Relaxed surfaces of MoAlB (Cmcm)

Miller indices refer to the conventional cell with roughly a = 3.2 Å, b = 14.0 Å, c = 3.1 Å. A slab's termination, or an adsorbate's site, needn't be the most stable one. Unless it was free, the lattice is the bulk crystal's, which may come from another functional.

A (010) slab with C added as an adsorbate (Al16B16CMo16), relaxed in RPBE with the first 24 atoms held:
49
Lattice="0 6.4664 0 -6.248 -3.2332 0 0 0 27.2405" pbc="T T F"
Al -3.905 0 6.04
Al -0.781 0 6.04
Al -3.905 3.233 6.04
Al -0.781 3.233 6.04
Mo -5.467 -1.617 7.602
Mo -5.467 1.617 7.602
Mo -2.343 1.617 7.602
Mo -2.343 4.85 7.602
B -3.905 0 8.365
B -0.781 0 8.365
B -3.905 3.233 8.365
B -0.781 3.233 8.365
B -5.467 0 9.308
B -2.343 0 9.308
B -5.467 3.233 9.308
B -2.343 3.233 9.308
Mo -3.905 -1.617 10.095
Mo -3.905 1.617 10.095
Mo -0.781 1.617 10.095
Mo -0.781 4.85 10.095
Al -5.467 0 11.64
Al -2.343 0 11.64
Al -5.467 3.233 11.64
Al -2.343 3.233 11.64
Al -3.905 -1.616 13.104
Al -3.905 1.617 13.104
Al -0.781 1.617 13.108
Al -0.781 4.85 13.108
Mo -5.492 3.234 14.633
Mo -2.318 3.234 14.633
Mo -5.46 0 14.655
Mo -2.35 0 14.655
B -3.905 -1.593 15.418
B -3.905 1.594 15.418
B -0.781 1.617 15.477
B -0.781 4.85 15.477
B -5.476 -1.609 16.408
B -5.476 1.61 16.408
B -2.334 1.61 16.408
B -2.334 4.858 16.408
Mo -3.905 3.234 16.978
Mo -3.905 0.001 17.174
Mo -0.784 0.001 17.17
Mo -0.778 3.234 17.17
Al -5.323 -1.816 18.817
Al -5.322 1.818 18.818
Al -2.488 1.818 18.817
Al -2.487 4.65 18.817
C -3.905 3.234 19.403

A (010) slab with C added as an adsorbate (Al16B16CMo16), relaxed in RPBE with the first 24 atoms held:
49
Lattice="0 6.4664 0 -6.248 -3.2332 0 0 0 27.2405" pbc="T T F"
Al -3.905 0 6.04
Al -0.781 0 6.04
Al -3.905 3.233 6.04
Al -0.781 3.233 6.04
Mo -5.467 -1.617 7.602
Mo -5.467 1.617 7.602
Mo -2.343 1.617 7.602
Mo -2.343 4.85 7.602
B -3.905 0 8.365
B -0.781 0 8.365
B -3.905 3.233 8.365
B -0.781 3.233 8.365
B -5.467 0 9.308
B -2.343 0 9.308
B -5.467 3.233 9.308
B -2.343 3.233 9.308
Mo -3.905 -1.617 10.095
Mo -3.905 1.617 10.095
Mo -0.781 1.617 10.095
Mo -0.781 4.85 10.095
Al -5.467 0 11.64
Al -2.343 0 11.64
Al -5.467 3.233 11.64
Al -2.343 3.233 11.64
Al -3.905 -1.617 13.099
Al -3.905 1.617 13.097
Al -0.778 1.617 13.098
Al -0.784 4.85 13.098
Mo -5.46 0 14.643
Mo -2.35 0 14.643
Mo -5.46 3.234 14.643
Mo -2.35 3.234 14.643
B -3.905 -1.617 15.429
B -3.905 1.617 15.424
B -0.772 1.617 15.421
B -0.79 4.85 15.421
B -5.446 -1.617 16.367
B -5.49 1.617 16.368
B -2.32 1.617 16.368
B -2.364 4.85 16.367
Mo -0.781 0 17.119
Mo -0.781 3.233 17.119
Mo -3.905 0.084 17.173
Mo -3.905 3.15 17.173
Al -5.462 -1.617 18.664
Al -2.348 4.85 18.664
Al -5.777 1.617 18.834
Al -2.033 1.617 18.834
C -3.905 1.617 18.969

A (010) slab with O added as an adsorbate (Al16B16Mo16O), relaxed in RPBE with the first 24 atoms held:
49
Lattice="0 6.4664 0 -6.248 -3.2332 0 0 0 27.2405" pbc="T T F"
Al -3.905 0 6.04
Al -0.781 0 6.04
Al -3.905 3.233 6.04
Al -0.781 3.233 6.04
Mo -5.467 -1.617 7.602
Mo -5.467 1.617 7.602
Mo -2.343 1.617 7.602
Mo -2.343 4.85 7.602
B -3.905 0 8.365
B -0.781 0 8.365
B -3.905 3.233 8.365
B -0.781 3.233 8.365
B -5.467 0 9.308
B -2.343 0 9.308
B -5.467 3.233 9.308
B -2.343 3.233 9.308
Mo -3.905 -1.617 10.095
Mo -3.905 1.617 10.095
Mo -0.781 1.617 10.095
Mo -0.781 4.85 10.095
Al -5.467 0 11.64
Al -2.343 0 11.64
Al -5.467 3.233 11.64
Al -2.343 3.233 11.64
Al -3.905 -1.617 13.103
Al -3.905 1.617 13.103
Al -0.78 1.617 13.104
Al -0.781 4.85 13.103
Mo -5.481 -0.001 14.641
Mo -2.329 -0.001 14.64
Mo -5.481 3.234 14.641
Mo -2.329 3.234 14.64
B -3.905 -1.616 15.418
B -3.905 1.617 15.407
B -0.771 1.617 15.475
B -0.79 4.85 15.474
B -5.472 -1.617 16.399
B -5.484 1.616 16.374
B -2.325 1.616 16.375
B -2.337 4.85 16.397
Mo -3.904 0.017 17.065
Mo -3.904 3.216 17.065
Mo -0.781 0 17.221
Mo -0.781 3.234 17.221
Al -5.432 1.617 18.69
Al -2.376 1.617 18.691
Al -5.307 -1.616 18.846
Al -2.497 4.85 18.842
O -3.9 -1.616 19.955
